Relaxed structures from a DFT study of an O vacancy near the interface of amorphous HfO2 on amorphous In2O3

They can include metastable forms and reference structures, such as a clean host or a free molecule. Learned potentials proposed many of the starting structures, and made any amorphous part.

A periodic cell (Hf40In52O157, charge +2), relaxed in r2SCAN:
249
Lattice="11 0 0 0 11 0 0 0 26.2338" pbc="T T T"
O 9.521 7.158 0.149
Hf 7.713 8.237 0.127
O 5.865 9.503 0.219
O 0.126 4.602 0.297
Hf 5.697 5.459 0.296
O 3.993 6.441 0.507
In 9.846 0.347 0.594
O 1.076 0.819 0.59
In 1.892 5.753 0.556
O 7.715 1.083 0.799
O 2.777 3.688 0.995
O 2.848 9.65 1.127
In 5.78 0.365 1.38
In 0.798 2.974 1.442
O 3.845 1.266 1.51
In 4.403 8.273 1.459
O 6.576 7.215 1.59
O 8.665 9.409 1.59
O 9.93 2.063 1.901
In 10.736 8.363 1.894
O 5.631 4.61 2.083
O 1.52 7.252 2.072
In 7.937 2.913 2.178
In 2.161 0.153 2.452
O 6.095 2.027 2.688
In 4.2 3.078 2.688
O 1.009 4.745 2.877
O 8.284 4.794 2.999
O 5.649 10.12 3.144
O 0.229 10.183 3.052
O 1.416 1.959 3.278
In 7.539 9.167 3.302
O 4.312 7.446 3.406
In 6.494 5.959 3.453
In 10.176 5.357 3.651
O 9.983 7.485 3.695
In 2.381 6.428 3.777
In 10.319 1.446 3.921
O 8.272 2.007 4.131
O 3.512 4.513 4.155
O 7.146 7.597 4.496
O 2.705 10.54 4.477
In 6.333 0.922 4.587
O 4.328 1.986 4.636
In 1.598 3.603 4.668
O 10.452 3.427 4.778
In 4.256 9.018 4.853
O 7.91 10.431 4.905
In 0.811 9.582 5.034
O 2.26 8.033 5.252
O 6.43 4.986 5.401
O 1.262 5.593 5.529
In 8.302 3.571 5.577
In 8.941 7.522 5.648
O 10.725 0.451 5.677
O 9.231 5.495 5.663
In 4.809 3.688 5.809
In 3.208 0.845 6.13
O 5.109 10.656 6.128
O 6.682 2.36 6.225
O 1.837 2.532 6.433
O 10.367 8.876 6.448
O 4.617 7.89 6.642
In 8.993 10.537 6.649
In 10.765 4.922 6.993
In 2.633 6.713 6.974
In 6.013 6.307 7.147
O 4.176 5.17 7.21
O 7.57 7.868 7.184
O 9.629 3.089 7.417
In 0.336 1.557 7.523
O 4.216 2.304 7.456
O 1.886 10.854 7.586
In 6.006 1.342 7.891
In 5.728 9.298 7.883
O 1.575 4.988 8.096
O 7.403 10.733 8.064
O 10.076 6.421 8.297
O 10.122 0.08 8.381
In 2.966 3.573 8.53
O 1.694 7.667 8.547
O 7.29 5.108 8.568
In 0.383 9.252 8.562
O 4.705 10.921 9.003
In 8.263 7.128 9.071
O 5.939 7.603 9.113
O 1.513 2.114 9.343
In 8.721 3.467 9.341
In 2.664 0.296 9.601
O 6.634 2.343 9.614
In 0.712 6.03 9.672
O 9.557 8.835 9.661
O 10.481 4.314 9.994
In 8.613 10.774 9.987
O 4.058 4.168 10.15
In 6.048 4.444 10.154
O 1.351 9.932 10.432
O 9.334 1.755 10.621
O 6.662 9.986 10.848
In 5.561 0.802 10.871
In 0.369 2.792 11.073
O 7.92 7.27 11.172
In 5.682 7.963 11.167
O 7.852 4.224 11.272
O 3.578 7.403 11.3
O 3.583 1.095 11.354
O 0.484 7.094 11.413
O 1.709 4.634 11.509
O 5.743 5.849 11.726
In 9.706 8.227 11.741
In 3.666 5.368 11.937
In 2 8.576 11.885
O 9.014 10.236 12.072
In 8.292 2.549 12.415
O 6.712 1.191 12.51
O 0.954 1.521 12.749
In 7.677 5.805 12.715
In 0.245 5.409 12.847
O 10.236 3.6 12.855
In 3.03 2.2 13.071
O 4.447 3.67 13.116
O 5.815 8.659 13.191
O 0.197 8.987 13.217
In 7.16 10.249 13.182
O 9.533 6.714 13.342
In 10.49 10.946 13.319
O 3.076 9.067 13.624
O 9.241 1.521 14.029
O 7.207 3.525 14.135
O 1.614 3.846 14.229
O 4.018 6.059 14.18
Hf 0.111 2.601 14.618
O 6.757 6.055 14.562
O 0.84 6.37 14.61
O 3.646 1.003 14.669
Hf 4.523 8.095 14.717
O 8.803 9.216 14.729
Hf 5.402 4.336 14.773
In 2.218 10.429 14.934
Hf 10.453 7.869 14.952
O 6.869 0.32 15.141
O 0.448 0.503 15.147
Hf 2.445 5.468 15.492
Hf 7.916 2.229 15.593
O 9.683 3.654 15.617
O 1.067 8.774 15.721
O 3.591 3.83 15.921
O 6.185 8.461 15.855
O 3.897 9.739 16.114
Hf 4.942 0.602 16.223
O 5.899 2.608 16.241
O 9.278 6.569 16.237
O 3.3 7.185 16.316
Hf 7.177 6.87 16.395
Hf 8.103 10.069 16.429
O 9.045 0.889 16.646
O 0.838 2.396 16.632
O 5.707 5.403 16.671
O 10.075 9.714 17.153
Hf 9.421 4.751 17.252
O 1.713 5.031 17.337
O 8.033 3.292 17.437
Hf 2.215 8.504 17.35
Hf 10.999 0.675 17.46
Hf 2.547 3.066 17.589
O 1.677 10.477 17.648
O 6.385 10.791 17.571
O 3.679 1.205 17.659
O 7.88 8.459 17.773
Hf 6.221 4.024 17.965
O 0.657 7.424 18.124
O 7.677 5.673 18.183
O 4.355 3.551 18.504
O 10.564 4.435 18.82
Hf 9.982 8.619 18.838
O 1.358 1.563 18.997
O 9.943 1.521 19.125
Hf 6.579 9.707 19.196
Hf 2.812 0.119 19.319
Hf 1.195 5.764 19.332
O 3.009 8.925 19.258
O 5.827 7.875 19.388
O 8.546 10.125 19.451
O 2.018 3.817 19.593
O 3.236 6.025 19.659
O 4.844 10.691 19.817
O 9.188 7.078 19.9
O 6.143 4.573 20.007
O 0.058 9.777 19.996
Hf 7.208 6.423 20.111
Hf 0.16 2.894 20.151
O 6.991 2.009 20.405
Hf 3.968 3.922 20.432
Hf 8.655 0.851 20.513
Hf 4.029 7.585 20.469
O 3.581 1.831 20.608
O 0.675 7.253 20.699
O 0.247 4.838 21.237
Hf 5.351 1.008 21.256
O 6.947 10.549 21.294
O 2.124 10.746 21.34
O 9.42 2.62 21.41
O 8.345 5.204 21.371
O 5.497 6.583 21.496
Hf 1.006 9.031 21.621
Hf 7.305 3.575 21.819
Hf 9.971 6.459 21.801
O 7.733 7.713 21.834
O 0.992 2.437 22.046
O 5.198 3.108 22.021
O 3.048 4.774 22.046
O 2.897 8.034 22.061
O 9.345 0.125 22.284
O 10.095 8.516 22.477
Hf 8.177 9.467 22.698
O 4.489 0.255 22.846
Hf 2.387 1.065 22.896
Hf 1.252 4.41 23.094
Hf 10.133 1.797 23.316
O 7.679 2.264 23.319
O 6.51 4.79 23.323
O 0.64 6.44 23.29
Hf 6.517 6.818 23.304
Hf 4.403 4.426 23.594
O 6.28 9.024 23.609
O 9.145 6.416 23.804
O 1.194 9.083 23.77
O 0.711 0.672 23.902
O 2.933 2.851 23.852
O 10.494 3.74 23.924
O 4.589 6.461 23.924
Hf 2.634 7.284 23.995
O 2.511 5.24 24.564
Hf 10.509 7.958 24.596
Hf 4.957 10.217 24.57
O 8.653 9.105 24.672
O 3.093 0.388 24.878
O 3.542 8.875 24.916
O 9.259 1.407 25.097
Hf 7.353 2.185 25.292
O 5.634 1.05 25.387
In 9.462 5.045 25.419
O 6.867 6.682 25.351
O 5.09 3.795 25.464
O 1.318 7.494 25.615
Hf 1.776 10.021 25.63
In 3.543 2.237 25.855
O 7.799 3.947 26.223
O 10.835 9.537 26.217

A periodic cell (Hf40In52O157, charge +2), relaxed in r2SCAN:
249
Lattice="11 0 0 0 11 0 0 0 26.2338" pbc="T T T"
O 10.977 9.621 0.048
Hf 5.445 5.386 0.136
Hf 7.724 8.213 0.202
O 5.778 9.657 0.155
O 9.527 7.289 0.304
O 1.326 1.085 0.422
O 10.915 4.636 0.465
O 3.865 6.501 0.523
In 9.63 0.188 0.585
O 7.463 0.999 0.59
In 1.738 5.768 0.794
O 2.663 3.794 1.056
O 2.84 9.77 1.091
In 0.658 2.97 1.448
In 5.663 0.372 1.463
O 3.84 1.382 1.492
In 4.318 8.321 1.462
O 8.645 9.534 1.612
O 9.82 1.909 1.802
O 6.533 7.6 1.786
In 10.745 8.462 1.945
In 7.888 2.981 2.049
O 5.568 4.741 1.992
O 1.546 7.414 2.168
In 2.161 0.23 2.437
O 6.087 2.106 2.639
In 4.202 3.166 2.67
O 0.992 4.893 2.876
O 8.21 4.857 2.936
O 0.226 10.294 3.076
O 1.337 2.011 3.238
O 5.609 10.217 3.235
In 7.456 9.148 3.305
In 6.438 6.041 3.42
O 4.271 7.511 3.439
In 10.098 5.418 3.585
O 9.893 7.543 3.667
In 10.238 1.415 3.877
In 2.36 6.517 3.869
O 8.228 2.074 4.05
O 3.48 4.557 4.152
O 2.709 10.614 4.46
In 6.35 0.985 4.574
O 4.343 2.044 4.612
O 10.399 3.458 4.622
In 1.538 3.662 4.644
O 7.098 7.615 4.578
In 4.255 9.085 4.89
O 7.944 10.477 4.859
In 0.836 9.696 5.093
O 2.253 8.121 5.337
O 6.42 5.021 5.364
In 8.308 3.615 5.527
O 1.271 5.635 5.573
O 10.693 0.521 5.68
O 9.258 5.532 5.653
In 8.941 7.564 5.651
In 4.797 3.745 5.797
In 3.215 0.917 6.114
O 5.115 10.723 6.149
O 6.704 2.401 6.218
O 1.816 2.586 6.402
O 10.369 8.923 6.447
In 8.976 10.569 6.645
O 4.631 7.941 6.668
In 10.764 4.997 7.043
In 2.652 6.771 7.038
In 6.043 6.352 7.122
O 4.197 5.222 7.219
O 7.596 7.913 7.212
O 4.214 2.36 7.441
O 9.644 3.139 7.373
In 0.331 1.6 7.519
O 1.882 10.901 7.545
In 5.998 1.373 7.868
In 5.741 9.328 7.918
O 1.595 5.052 8.13
O 7.404 10.771 8.067
O 10.106 6.513 8.324
O 10.122 0.107 8.379
In 2.971 3.616 8.535
O 7.303 5.139 8.565
O 1.709 7.721 8.611
In 0.346 9.26 8.578
O 4.704 10.954 8.993
In 8.27 7.162 9.101
O 5.954 7.615 9.123
O 1.518 2.153 9.337
In 8.701 3.472 9.316
In 2.656 0.322 9.571
O 6.637 2.372 9.597
In 0.725 6.061 9.73
O 9.555 8.865 9.706
O 10.474 4.332 9.911
In 8.62 10.797 9.993
O 4.059 4.17 10.173
In 6.049 4.482 10.153
O 1.337 9.982 10.437
O 9.338 1.787 10.619
O 6.671 9.985 10.831
In 5.582 0.799 10.86
In 0.36 2.872 11.067
O 7.928 7.29 11.198
In 5.684 7.974 11.178
O 3.598 1.084 11.324
O 7.854 4.25 11.274
O 3.578 7.404 11.251
O 1.667 4.72 11.513
O 0.466 7.146 11.46
O 5.743 5.864 11.74
In 9.695 8.258 11.817
In 2.01 8.591 11.842
In 3.661 5.387 11.946
O 9.027 10.27 12.076
In 8.286 2.571 12.412
O 6.731 1.179 12.501
O 0.97 1.586 12.732
In 7.69 5.83 12.732
O 10.235 3.661 12.85
In 0.238 5.487 12.947
In 3.057 2.182 13.022
O 4.438 3.672 13.112
O 5.834 8.656 13.204
In 7.19 10.242 13.215
In 10.519 0.001 13.284
O 0.216 9.046 13.303
O 9.52 6.773 13.413
O 3.115 9.023 13.564
O 9.275 1.553 14.01
O 7.206 3.487 14.151
O 1.588 3.934 14.233
O 3.996 6.057 14.171
O 3.652 0.967 14.596
Hf 0.127 2.644 14.599
O 6.737 6.018 14.568
O 0.805 6.436 14.732
Hf 4.534 8.066 14.72
O 8.731 9.231 14.722
Hf 5.4 4.314 14.778
In 2.236 10.386 14.823
O 6.893 0.331 15.145
O 0.504 0.52 15.132
Hf 10.453 8.004 15.105
Hf 2.439 5.492 15.518
Hf 7.939 2.199 15.592
O 9.689 3.643 15.632
O 1.189 8.805 15.762
O 3.593 3.83 15.925
O 6.171 8.404 15.876
O 3.853 9.727 16.098
Hf 4.928 0.591 16.178
O 5.905 2.586 16.245
O 9.273 6.54 16.285
O 3.353 7.157 16.347
Hf 7.175 6.822 16.418
Hf 8.074 10.055 16.485
O 9.112 0.826 16.597
O 0.871 2.416 16.612
O 5.711 5.352 16.687
O 10.074 9.466 16.966
Hf 9.422 4.726 17.277
Hf 0.068 0.688 17.369
O 1.749 5.043 17.379
Hf 2.298 8.496 17.398
O 8.052 3.229 17.455
O 6.242 10.665 17.473
O 3.65 1.147 17.605
Hf 2.571 3.08 17.607
O 7.863 8.35 17.794
O 1.541 10.371 17.905
Hf 6.242 3.967 17.961
O 7.662 5.603 18.226
O 0.681 7.472 18.182
O 4.405 3.408 18.536
O 10.618 4.412 18.801
Hf 9.909 8.59 18.803
O 1.499 1.623 18.949
O 8.437 10.357 18.901
O 10.086 1.467 19.048
Hf 6.551 9.673 19.148
Hf 2.912 0.121 19.34
O 3.201 8.964 19.269
Hf 1.232 5.776 19.36
O 5.865 7.823 19.483
O 2.121 3.836 19.627
O 3.218 6.128 19.651
O 4.972 10.806 19.829
O 9.15 7.075 19.891
Hf 0.245 2.863 20.099
O 6.161 4.447 20.056
Hf 7.195 6.355 20.172
O 10.462 9.802 20.318
Hf 8.951 0.554 20.466
Hf 4.072 3.718 20.474
O 7.21 1.744 20.625
Hf 4.054 7.573 20.578
O 0.598 7.327 20.714
O 3.628 1.702 20.816
O 0.296 4.842 21.206
O 7.109 10.235 21.192
O 1.912 10.693 21.198
O 9.613 2.414 21.334
O 8.434 5.083 21.32
Hf 5.535 0.801 21.483
O 5.535 6.538 21.599
Hf 0.908 9.016 21.746
Hf 7.453 3.445 21.796
Hf 9.957 6.446 21.826
O 7.861 7.515 21.95
O 1.071 2.379 21.996
O 3.197 4.696 21.998
O 5.347 2.881 22.091
O 2.837 7.951 22.141
O 9.299 0.077 22.456
O 10.065 8.44 22.645
O 4.25 10.748 22.605
Hf 2.527 1.002 22.752
Hf 8.181 9.378 22.808
Hf 1.338 4.375 23.026
Hf 10.29 1.748 23.274
O 6.532 4.64 23.331
O 0.614 6.37 23.291
O 8.334 2.764 23.441
Hf 6.619 6.648 23.403
Hf 4.446 4.282 23.588
O 6.302 8.753 23.627
O 2.92 2.776 23.779
O 0.929 0.545 23.879
O 9.107 6.294 23.917
O 1.169 8.977 23.858
O 6.354 0.671 23.951
O 10.791 3.595 24.051
O 4.682 6.276 24.133
Hf 2.63 7.193 24.099
Hf 5.034 10.097 24.438
O 2.548 5.139 24.503
Hf 10.506 7.862 24.723
O 8.659 9.096 24.792
O 3.411 0.438 24.875
O 3.496 8.848 24.924
O 9.353 1.225 25.058
Hf 7.466 1.972 25.059
In 9.428 4.75 25.303
O 4.968 3.6 25.483
O 6.863 6.584 25.539
Hf 1.841 10.178 25.51
O 1.249 7.28 25.656
In 3.111 2.282 25.889
O 7.795 3.74 26.177

A periodic cell (Hf40In52O157, charge +1, net moment 1 μB), relaxed in r2SCAN:
249
Lattice="11 0 0 0 11 0 0 0 26.2338" pbc="T T T"
O 9.534 7.16 0.131
Hf 7.711 8.235 0.095
O 5.912 9.503 0.144
O 0.133 4.604 0.284
Hf 5.715 5.468 0.289
In 1.921 5.742 0.521
O 4.022 6.457 0.521
In 9.836 0.339 0.643
O 1.05 0.832 0.592
O 7.697 1.108 0.82
O 2.771 3.683 0.99
O 2.846 9.644 1.098
In 5.766 0.347 1.359
In 0.781 2.967 1.427
O 3.841 1.268 1.504
In 4.443 8.303 1.509
O 8.651 9.428 1.549
O 6.578 7.195 1.551
In 10.743 8.336 1.844
O 9.89 2.089 1.945
O 1.529 7.225 2.029
O 5.679 4.539 2.057
In 7.883 2.948 2.209
In 2.139 0.143 2.435
O 6.098 1.935 2.747
In 4.218 3.055 2.683
O 0.981 4.721 2.877
O 5.486 9.895 2.939
O 8.251 4.853 2.958
O 0.225 10.148 2.99
In 7.478 9.214 3.239
O 1.377 1.948 3.274
In 6.41 5.982 3.449
O 4.344 7.336 3.424
In 10.141 5.356 3.609
In 2.385 6.41 3.727
O 10.005 7.482 3.659
In 10.28 1.544 3.974
O 3.534 4.503 4.118
O 8.25 2.158 4.225
O 7.113 7.643 4.44
O 2.676 10.562 4.468
In 1.642 3.586 4.63
In 6.342 1.016 4.693
O 4.326 2.009 4.668
In 4.234 9.01 4.805
O 7.865 10.5 4.83
O 10.487 3.499 4.887
In 0.769 9.576 4.975
O 2.247 8.049 5.174
O 6.407 5.02 5.415
O 1.345 5.598 5.5
In 8.893 7.573 5.556
O 10.68 0.466 5.673
In 8.242 3.669 5.701
O 9.227 5.559 5.654
In 4.782 3.71 5.84
In 3.196 0.845 6.136
O 5.095 10.646 6.07
O 6.657 2.417 6.339
O 1.823 2.541 6.421
O 10.326 8.886 6.417
O 4.582 7.907 6.634
In 8.945 10.545 6.628
In 10.83 4.889 6.833
In 2.647 6.738 6.897
O 7.559 7.905 7.138
O 4.136 5.191 7.2
In 5.975 6.332 7.181
In 0.306 1.6 7.526
O 4.179 2.307 7.493
O 9.682 3.174 7.527
O 1.863 10.893 7.605
In 5.687 9.357 7.848
In 5.991 1.414 8.028
O 1.52 4.988 8.095
O 7.383 10.775 8.066
O 10.087 0.116 8.371
O 1.547 7.688 8.365
O 9.84 5.997 8.462
In 0.414 9.392 8.516
In 2.944 3.604 8.56
O 7.221 5.131 8.582
In 8.193 7.232 9.046
O 4.684 10.912 9.025
O 5.943 7.674 9.093
O 1.481 2.136 9.354
In 9.031 3.979 9.406
In 0.655 6.173 9.543
In 2.679 0.342 9.619
O 9.618 8.805 9.601
O 6.457 2.294 9.817
In 8.619 10.854 9.989
O 4.05 4.356 10.088
In 6.072 4.367 10.188
O 1.402 9.91 10.402
O 10.742 4.501 10.497
O 9.387 1.876 10.58
O 6.665 10.007 10.873
In 5.498 0.784 11.002
In 0.404 2.617 11.169
O 7.949 7.326 11.159
In 5.699 7.977 11.161
O 7.942 4.273 11.265
O 3.611 7.397 11.298
O 3.522 1.14 11.405
O 0.633 7.037 11.395
O 5.8 5.855 11.71
In 9.793 8.216 11.674
O 1.982 4.157 11.938
In 2.054 8.595 11.896
In 3.733 5.371 11.966
O 9.073 10.229 12.02
In 8.337 2.55 12.406
O 6.779 1.173 12.551
In 0.268 5.287 12.68
In 7.702 5.851 12.702
O 0.933 1.391 12.868
O 10.27 3.505 12.975
In 2.963 2.377 13.088
O 4.59 3.655 13.127
O 5.852 8.643 13.196
O 0.233 8.936 13.174
In 7.215 10.225 13.164
O 9.591 6.677 13.256
In 10.43 10.842 13.466
O 3.118 9.087 13.63
O 9.21 1.455 14.063
O 7.273 3.518 14.152
O 4.051 6.062 14.174
O 1.638 3.722 14.473
O 0.898 6.298 14.47
O 6.804 6.055 14.564
O 3.641 1.065 14.678
Hf 0.11 2.522 14.696
Hf 4.558 8.104 14.727
O 8.899 9.238 14.697
Hf 5.472 4.329 14.775
Hf 10.512 7.759 14.877
In 2.246 10.464 14.922
O 6.868 0.277 15.154
O 0.437 0.442 15.256
Hf 2.471 5.453 15.466
Hf 7.928 2.193 15.606
O 9.68 3.589 15.668
O 1.071 8.728 15.679
O 6.249 8.46 15.845
O 3.673 3.864 15.95
O 3.937 9.743 16.084
Hf 4.952 0.605 16.199
O 5.921 2.595 16.24
O 9.31 6.529 16.201
O 3.324 7.186 16.307
Hf 7.216 6.853 16.404
Hf 8.117 10.036 16.421
O 9.042 0.85 16.675
O 0.825 2.349 16.747
O 5.748 5.412 16.685
O 10.082 9.691 17.193
Hf 9.429 4.715 17.266
O 1.727 5.027 17.312
Hf 2.203 8.481 17.326
Hf 0.001 0.616 17.52
Hf 2.586 3.063 17.536
O 8.037 3.261 17.473
O 1.715 10.451 17.622
O 6.414 10.774 17.588
O 3.682 1.191 17.655
O 7.908 8.439 17.784
Hf 6.236 4.013 17.969
O 0.664 7.39 18.103
O 7.71 5.657 18.187
O 4.379 3.512 18.509
O 10.576 4.414 18.827
Hf 10.004 8.587 18.855
O 1.334 1.462 19.093
O 9.916 1.514 19.136
O 3.014 8.889 19.237
Hf 6.598 9.687 19.203
Hf 2.822 0.086 19.312
Hf 1.209 5.731 19.308
O 5.838 7.852 19.371
O 8.57 10.059 19.537
O 2.027 3.774 19.552
O 3.249 5.985 19.645
O 4.856 10.659 19.824
O 9.201 7.041 19.899
O 6.154 4.561 20.004
O 0.114 9.773 19.959
Hf 0.171 2.858 20.15
Hf 7.22 6.403 20.108
O 6.996 2.002 20.409
Hf 3.968 3.893 20.423
Hf 4.037 7.556 20.441
Hf 8.654 0.841 20.528
O 3.587 1.81 20.607
O 0.678 7.234 20.663
Hf 5.356 0.996 21.25
O 0.273 4.812 21.231
O 6.945 10.552 21.307
O 9.432 2.599 21.425
O 8.36 5.18 21.366
O 2.16 10.71 21.355
O 5.498 6.566 21.482
Hf 1.026 9.008 21.599
Hf 7.313 3.561 21.824
Hf 9.992 6.429 21.786
O 7.732 7.694 21.814
O 1.002 2.416 22.049
O 5.204 3.097 22.016
O 3.054 4.758 22.034
O 2.904 8.005 22.033
O 9.358 0.11 22.294
O 10.105 8.496 22.441
Hf 8.185 9.449 22.67
O 4.502 0.265 22.849
Hf 2.399 1.048 22.891
Hf 1.265 4.388 23.088
Hf 10.14 1.778 23.334
O 7.692 2.256 23.326
O 6.514 4.786 23.308
O 0.663 6.428 23.264
Hf 6.509 6.82 23.286
Hf 4.413 4.419 23.583
O 6.277 9.009 23.573
O 1.197 9.073 23.741
O 2.937 2.846 23.842
O 9.175 6.402 23.787
O 0.725 0.656 23.909
O 10.508 3.724 23.923
O 4.59 6.457 23.911
Hf 2.638 7.276 23.972
O 2.522 5.233 24.558
Hf 10.517 7.952 24.57
O 8.654 9.082 24.635
Hf 4.967 10.207 24.558
O 3.1 0.387 24.878
O 3.541 8.878 24.874
O 9.265 1.391 25.118
Hf 7.362 2.182 25.3
O 6.887 6.665 25.321
O 5.63 1.059 25.385
In 9.467 5.043 25.412
O 5.089 3.805 25.453
O 1.325 7.491 25.589
Hf 1.775 10.014 25.607
In 3.55 2.241 25.845
O 7.8 3.953 26.202
O 10.834 9.539 26.181

A periodic cell (Hf40In52O157, charge +2), relaxed in r2SCAN:
249
Lattice="11 0 0 0 11 0 0 0 26.2338" pbc="T T T"
O 7.781 3.968 0.004
O 9.523 7.155 0.169
Hf 7.69 8.196 0.17
O 0.099 4.592 0.339
Hf 5.8 5.429 0.327
O 5.78 9.429 0.289
In 1.913 5.685 0.532
O 4.042 6.359 0.456
In 9.786 0.325 0.634
O 1.023 0.87 0.572
O 7.683 1.092 0.818
O 2.768 3.666 0.995
O 2.732 9.741 1.064
In 5.76 0.319 1.412
In 0.775 2.949 1.428
In 4.075 8.215 1.362
O 3.842 1.264 1.512
O 6.736 7.024 1.552
O 8.638 9.445 1.577
In 10.829 8.34 1.848
O 9.903 2.05 1.934
O 1.723 7.298 2.006
O 5.65 4.567 2.111
In 7.913 2.899 2.209
In 2.134 0.187 2.448
O 6.087 1.997 2.711
In 4.208 3.067 2.701
O 1.04 4.794 2.869
O 0.245 10.162 3.028
O 8.287 4.752 3.073
O 5.684 10.183 3.249
O 1.404 1.984 3.276
O 4.362 7.482 3.334
In 7.573 9.227 3.321
In 6.504 5.967 3.455
In 10.189 5.355 3.64
O 10.096 7.482 3.662
In 2.419 6.424 3.774
In 10.313 1.475 3.955
O 8.27 2.017 4.17
O 3.532 4.532 4.156
O 7.221 7.611 4.454
O 2.717 10.559 4.465
In 6.337 0.937 4.619
O 4.317 2.013 4.655
In 1.618 3.622 4.665
O 10.475 3.453 4.786
In 4.294 9.048 4.809
O 7.947 10.45 4.939
In 0.83 9.576 5.01
O 2.301 8.04 5.218
O 6.431 5.024 5.409
O 1.293 5.608 5.535
In 8.293 3.616 5.57
In 8.98 7.541 5.636
O 10.756 0.451 5.676
O 9.257 5.52 5.658
In 4.816 3.711 5.826
In 3.21 0.857 6.137
O 6.675 2.405 6.24
O 5.12 10.692 6.152
O 1.84 2.546 6.43
O 10.403 8.881 6.441
O 4.648 7.917 6.603
In 9.023 10.54 6.671
In 10.785 4.929 6.984
In 2.652 6.732 6.962
O 4.19 5.197 7.221
In 6.028 6.336 7.152
O 7.598 7.889 7.171
O 9.638 3.107 7.416
In 0.348 1.574 7.526
O 4.215 2.321 7.47
O 1.9 10.87 7.598
In 6.01 1.362 7.898
In 5.738 9.324 7.87
O 1.586 4.998 8.099
O 7.417 10.756 8.073
O 10.092 6.428 8.291
O 10.142 0.095 8.39
In 2.973 3.588 8.546
O 1.714 7.68 8.537
O 7.304 5.128 8.569
In 0.41 9.27 8.565
O 4.716 10.938 9.014
In 8.281 7.146 9.06
O 5.946 7.628 9.096
O 1.518 2.128 9.349
In 8.734 3.487 9.342
In 2.676 0.315 9.609
O 6.643 2.361 9.62
In 0.722 6.044 9.666
O 9.574 8.851 9.654
O 10.488 4.334 10.013
In 8.619 10.788 9.99
O 4.07 4.183 10.158
In 6.059 4.46 10.153
O 1.366 9.944 10.434
O 9.34 1.77 10.621
In 5.567 0.82 10.878
O 6.665 9.998 10.856
In 0.373 2.798 11.079
O 7.928 7.286 11.16
In 5.687 7.981 11.156
O 7.859 4.24 11.277
O 3.585 7.415 11.294
O 3.589 1.116 11.361
O 0.493 7.102 11.408
O 1.722 4.636 11.52
O 5.75 5.869 11.719
In 9.715 8.238 11.733
In 3.675 5.382 11.94
In 2.007 8.585 11.886
O 9.019 10.244 12.07
In 8.298 2.563 12.418
O 6.721 1.202 12.513
In 7.676 5.827 12.711
O 0.954 1.524 12.753
In 0.246 5.416 12.838
O 10.241 3.607 12.863
In 3.027 2.219 13.079
O 4.456 3.679 13.117
O 5.82 8.662 13.189
O 0.199 8.991 13.214
In 7.162 10.256 13.18
O 9.535 6.724 13.335
In 10.491 10.95 13.323
O 3.081 9.077 13.623
O 9.242 1.526 14.03
O 7.211 3.529 14.141
O 1.623 3.839 14.233
O 4.017 6.066 14.177
Hf 0.112 2.603 14.623
O 6.757 6.059 14.562
O 0.838 6.367 14.608
O 3.644 1.013 14.673
Hf 4.526 8.101 14.714
O 8.807 9.221 14.728
Hf 5.408 4.339 14.774
Hf 10.45 7.87 14.948
In 2.219 10.438 14.932
O 6.867 0.321 15.141
O 0.446 0.506 15.15
Hf 2.447 5.47 15.488
Hf 7.915 2.229 15.594
O 9.683 3.654 15.622
O 1.063 8.78 15.712
O 3.595 3.834 15.926
O 6.186 8.467 15.854
O 3.896 9.743 16.111
Hf 4.94 0.604 16.224
O 5.897 2.609 16.242
O 9.273 6.571 16.234
O 3.298 7.188 16.311
Hf 7.174 6.873 16.399
Hf 8.101 10.07 16.429
O 9.042 0.89 16.648
O 0.837 2.394 16.64
O 5.704 5.406 16.672
O 10.071 9.715 17.157
Hf 9.414 4.753 17.252
O 1.711 5.03 17.332
Hf 2.207 8.505 17.341
O 8.028 3.294 17.438
Hf 10.993 0.673 17.466
Hf 2.548 3.065 17.586
O 1.672 10.479 17.645
O 6.383 10.792 17.572
O 3.674 1.202 17.662
O 7.879 8.462 17.772
Hf 6.217 4.025 17.965
O 0.65 7.421 18.109
O 7.67 5.675 18.186
O 4.357 3.532 18.512
O 10.56 4.431 18.816
Hf 9.978 8.615 18.84
O 1.351 1.556 19.006
O 9.933 1.522 19.133
O 3.003 8.932 19.246
Hf 6.576 9.709 19.197
Hf 2.806 0.115 19.32
Hf 1.192 5.758 19.317
O 5.819 7.881 19.382
O 8.542 10.124 19.455
O 2.018 3.811 19.59
O 3.227 6.025 19.649
O 4.842 10.7 19.819
O 9.165 7.091 19.907
O 6.138 4.566 20.009
O 0.048 9.786 19.993
Hf 7.194 6.421 20.115
Hf 0.155 2.889 20.153
O 6.998 2.003 20.426
Hf 3.968 3.918 20.436
Hf 8.658 0.841 20.531
Hf 4.011 7.589 20.46
O 3.562 1.823 20.651
O 0.652 7.255 20.671
O 0.245 4.827 21.229
Hf 5.354 1 21.267
O 6.946 10.544 21.303
O 2.114 10.733 21.342
O 9.43 2.604 21.434
O 8.351 5.192 21.354
O 5.471 6.581 21.468
Hf 0.985 9.024 21.614
Hf 7.301 3.579 21.829
Hf 9.97 6.447 21.793
O 7.707 7.701 21.852
O 5.199 3.102 22.028
O 3.05 4.771 22.04
O 0.989 2.425 22.051
O 2.874 8.042 22.052
O 9.342 0.115 22.31
O 10.076 8.5 22.467
Hf 8.17 9.456 22.715
O 4.489 0.235 22.85
Hf 2.416 1.079 22.866
Hf 1.256 4.4 23.081
O 0.668 6.436 23.24
Hf 10.135 1.786 23.341
O 7.682 2.29 23.344
O 6.49 4.821 23.3
Hf 6.443 6.853 23.294
Hf 4.399 4.431 23.6
O 6.248 9.036 23.615
O 2.941 2.857 23.842
O 9.198 6.385 23.814
O 1.154 9.07 23.772
O 0.74 0.654 23.92
O 10.517 3.721 23.947
O 4.532 6.483 23.878
Hf 2.588 7.28 23.989
O 2.502 5.222 24.565
Hf 10.485 7.936 24.601
Hf 4.929 10.199 24.6
O 8.631 9.072 24.674
O 3.109 0.429 24.863
O 3.471 8.886 24.941
O 9.243 1.4 25.117
Hf 7.326 2.187 25.308
O 6.851 6.693 25.304
O 5.646 1.002 25.399
O 5.141 3.756 25.448
In 9.468 5.031 25.427
Hf 1.694 10.139 25.542
O 1.259 7.408 25.61
In 3.571 2.251 25.854
O 10.815 9.542 26.214
